Relaxed crystal structures

TbTiTaN4 (P4/nmm), relaxed in r2SCAN:
{"group": "P4/nmm", "origin": 2, "cell": {"a": 4.13, "c": 10.089}, "sites": [["Tb", "2c", 0.25, 0.25, 0.3561], ["Ti", "2a", 0.75, 0.25, 0], ["Ta", "2c", 0.25, 0.25, 0.7678], ["N", "2c", 0.25, 0.25, 0.5803], ["N", "2c", 0.25, 0.25, 0.9934], ["N", "4f", 0.75, 0.25, 0.209]]}

TbTiTaN4 (Pnma), relaxed in r2SCAN:
{"group": "Pnma", "cell": {"a": 9.561, "b": 3.103, "c": 10.91}, "sites": [["Tb", "4c", 0.757, 0.25, 0.6488], ["Ti", "4c", 0.435, 0.25, 0.1054], ["Ta", "4c", 0.4274, 0.25, 0.6134], ["N", "4c", 0.1991, 0.25, 0.1672], ["N", "4c", 0.1179, 0.25, 0.4713], ["N", "4c", 0.5287, 0.25, 0.7838], ["N", "4c", 0.4184, 0.25, 0.427]]}

TbTiTaN4 (Cmc21), relaxed in r2SCAN:
{"group": "Cmc2_1", "cell": {"a": 3.086, "b": 10.103, "c": 10.278}, "sites": [["Tb", "4a", 0, 0.39, 0.25], ["Ti", "4a", 0, 0.1366, 0.0746], ["Ta", "4a", 0, 0.1326, 0.4321], ["N", "4a", 0, 0.4975, 0.0015], ["N", "4a", 0, 0.0592, 0.2511], ["N", "4a", 0, 0.2388, 0.6125], ["N", "4a", 0, 0.2355, 0.8903]]}

TbTiTaN4 (Pnma), relaxed in r2SCAN:
{"group": "Pnma", "cell": {"a": 9.394, "b": 3.102, "c": 11.014}, "sites": [["Tb", "4c", 0.7565, 0.25, 0.6583], ["Ta", "4c", 0.4159, 0.25, 0.1084], ["Ti", "4c", 0.4309, 0.25, 0.6005], ["N", "4c", 0.2056, 0.25, 0.1652], ["N", "4c", 0.1223, 0.25, 0.4716], ["N", "4c", 0.5301, 0.25, 0.7855], ["N", "4c", 0.4221, 0.25, 0.4256]]}

TbTiTaN4 (P21/c), relaxed in r2SCAN:
{"group": "P2_1/c", "cell": {"a": 5.29, "b": 10.289, "c": 6.164, "beta": 107.03}, "sites": [["Tb", "4e", 0.7792, 0.252, 0.9444], ["Ti", "4e", 0.2859, 0.0715, 0.8187], ["Ta", "4e", 0.2535, 0.0702, 0.3093], ["N", "2a", 0, 0, 0], ["N", "2c", 0, 0, 0.5], ["N", "4e", 0.1174, 0.2509, 0.7786], ["N", "4e", 0.4751, 0.89, 0.8704], ["N", "4e", 0.4736, 0.8884, 0.3668]]}

TbTiTaN4 (P21/c), relaxed in r2SCAN:
{"group": "P2_1/c", "cell": {"a": 6.224, "b": 10.978, "c": 9.46, "beta": 89.95}, "sites": [["Tb", "4e", 0.1114, 0.6563, 0.7585], ["Tb", "4e", 0.6131, 0.6529, 0.7543], ["Ti", "4e", 0.1487, 0.1083, 0.4266], ["Ta", "4e", 0.6519, 0.1067, 0.4238], ["Ti", "4e", 0.1422, 0.605, 0.4336], ["Ta", "4e", 0.6445, 0.6092, 0.4247], ["N", "4e", 0.1339, 0.1679, 0.2069], ["N", "4e", 0.6292, 0.1646, 0.2037], ["N", "4e", 0.1382, 0.4696, 0.12], ["N", "4e", 0.6354, 0.4714, 0.1205], ["N", "4e", 0.1173, 0.7833, 0.5281], ["N", "4e", 0.6192, 0.7831, 0.5281], ["N", "4e", 0.1318, 0.4264, 0.4203], ["N", "4e", 0.6343, 0.4255, 0.4189]]}

TbTiTaN4 (Pbca), relaxed in r2SCAN:
{"group": "Pbca", "cell": {"a": 6.18, "b": 10.135, "c": 10.287}, "sites": [["Tb", "8c", 0.8768, 0.1399, 0.2514], ["Ti", "8c", 0.8599, 0.8927, 0.0712], ["Ta", "8c", 0.3599, 0.8772, 0.0707], ["N", "8c", 0.1323, 0.747, 0.0001], ["N", "8c", 0.8721, 0.8088, 0.2507], ["N", "8c", 0.8744, 0.9873, 0.8903], ["N", "8c", 0.3719, 0.9859, 0.8883]]}

TbTiTaN4 (P21/c), relaxed in r2SCAN:
{"group": "P2_1/c", "cell": {"a": 5.287, "b": 10.272, "c": 6.192, "beta": 106.28}, "sites": [["Tb", "4e", 0.7804, 0.2466, 0.1985], ["Ti", "4e", 0.2706, 0.0686, 0.0927], ["Ta", "4e", 0.267, 0.0739, 0.5892], ["N", "4e", 0.0024, 0.0011, 0.255], ["N", "4e", 0.1181, 0.2482, 0.0353], ["N", "4e", 0.4685, 0.8899, 0.1183], ["N", "4e", 0.4762, 0.8888, 0.6196]]}

TbTiTaN4 (P21/c), relaxed in r2SCAN:
{"group": "P2_1/c", "cell": {"a": 3.116, "b": 11.024, "c": 9.417, "beta": 90.31}, "sites": [["Tb", "4e", 0.2245, 0.1582, 0.2436], ["Ti", "4e", 0.2836, 0.1017, 0.5675], ["Ta", "4e", 0.3028, 0.6089, 0.5842], ["N", "4e", 0.2327, 0.2155, 0.9705], ["N", "4e", 0.2671, 0.5744, 0.0787], ["N", "4e", 0.273, 0.6664, 0.7932], ["N", "4e", 0.2691, 0.5294, 0.378]]}

LaTiTaN4 (Pbca), relaxed in r2SCAN:
{"group": "Pbca", "cell": {"a": 6.408, "b": 10.425, "c": 10.48}, "sites": [["La", "8c", 0.8758, 0.1444, 0.2489], ["Ti", "8c", 0.8433, 0.8913, 0.0693], ["Ta", "8c", 0.347, 0.8846, 0.0698], ["N", "8c", 0.1523, 0.747, -0.0013], ["N", "8c", 0.869, 0.8228, 0.251], ["N", "8c", 0.8711, 0.9886, 0.8966], ["N", "8c", 0.3746, 0.9889, 0.8942]]}

LaTiTaN4 (P21/c), relaxed in r2SCAN:
{"group": "P2_1/c", "cell": {"a": 3.169, "b": 11.337, "c": 9.687, "beta": 90.34}, "sites": [["La", "4e", 0.2187, 0.1582, 0.2433], ["Ti", "4e", 0.2873, 0.096, 0.5708], ["Ta", "4e", 0.3102, 0.6068, 0.582], ["N", "4e", 0.2335, 0.2123, 0.9692], ["N", "4e", 0.2712, 0.5727, 0.0736], ["N", "4e", 0.274, 0.6502, 0.7919], ["N", "4e", 0.2716, 0.5287, 0.3851]]}

TbTiTaN4 (Pnma), relaxed in r2SCAN:
{"group": "Pbnm", "cell": {"a": 6.188, "b": 10.138, "c": 10.277}, "sites": [["Tb", "4c", 0.8761, 0.1392, 0.25], ["Tb", "4c", 0.3779, 0.1412, 0.25], ["Ti", "8d", 0.8599, 0.8866, 0.0756], ["Ta", "8d", 0.3546, 0.8826, 0.068], ["N", "8d", 0.1325, 0.7491, 0.0006], ["N", "4c", 0.8699, 0.8106, 0.25], ["N", "4c", 0.3735, 0.8077, 0.25], ["N", "8d", 0.873, 0.9873, 0.8891], ["N", "8d", 0.3737, 0.9857, 0.8885]]}

TbTiTaN4 (Pnma), relaxed in r2SCAN:
{"group": "Pnma", "cell": {"a": 8.814, "b": 4.055, "c": 9.651}, "sites": [["Tb", "4c", 0.0428, 0.25, 0.1521], ["Ti", "4c", 0.1851, 0.25, 0.7249], ["Ta", "4c", 0.3651, 0.25, 0.9796], ["N", "4c", 0.1065, 0.25, 0.5092], ["N", "4c", 0.1374, 0.25, 0.9232], ["N", "4c", 0.3172, 0.25, 0.1877], ["N", "4c", 0.3959, 0.25, 0.7611]]}

TbHfTaN4 (Pnma), relaxed in r2SCAN:
{"group": "Pnma", "cell": {"a": 8.779, "b": 4.129, "c": 10.065}, "sites": [["Tb", "4c", 0.0443, 0.25, 0.1444], ["Hf", "4c", 0.1714, 0.25, 0.7153], ["Ta", "4c", 0.3635, 0.25, 0.9719], ["N", "4c", 0.1068, 0.25, 0.5016], ["N", "4c", 0.1351, 0.25, 0.9265], ["N", "4c", 0.311, 0.25, 0.1756], ["N", "4c", 0.409, 0.25, 0.7661]]}

TbHfTaN4 (Pbca), relaxed in r2SCAN:
{"group": "Pbca", "cell": {"a": 6.313, "b": 10.383, "c": 10.495}, "sites": [["Tb", "8c", 0.8742, 0.1404, 0.2453], ["Hf", "8c", 0.8743, 0.8786, 0.0692], ["Ta", "8c", 0.3736, 0.8897, 0.0765], ["N", "8c", 0.127, 0.7529, -0.0031], ["N", "8c", 0.8754, 0.8012, 0.256], ["N", "8c", 0.8644, 0.9878, 0.8873], ["N", "8c", 0.3855, 0.9852, 0.8872]]}

TbTiTaN4 (Pnma), relaxed in r2SCAN+rVV10:
{"group": "Pnma", "cell": {"a": 8.751, "b": 4.049, "c": 9.64}, "sites": [["Tb", "4c", 0.0417, 0.25, 0.1515], ["Ti", "4c", 0.1841, 0.25, 0.7234], ["Ta", "4c", 0.3645, 0.25, 0.9784], ["N", "4c", 0.1077, 0.25, 0.5085], ["N", "4c", 0.1361, 0.25, 0.9228], ["N", "4c", 0.3169, 0.25, 0.1876], ["N", "4c", 0.3971, 0.25, 0.7614]]}

TbTiTaN4 (Pbca), relaxed in r2SCAN+rVV10:
{"group": "Pbca", "cell": {"a": 6.16, "b": 10.104, "c": 10.257}, "sites": [["Tb", "8c", 0.8763, 0.1398, 0.2511], ["Ti", "8c", 0.8636, 0.892, 0.0713], ["Ta", "8c", 0.3629, 0.8777, 0.0705], ["N", "8c", 0.1305, 0.7477, 0.0003], ["N", "8c", 0.8728, 0.809, 0.2503], ["N", "8c", 0.8749, 0.9871, 0.8898], ["N", "8c", 0.3723, 0.9861, 0.888]]}
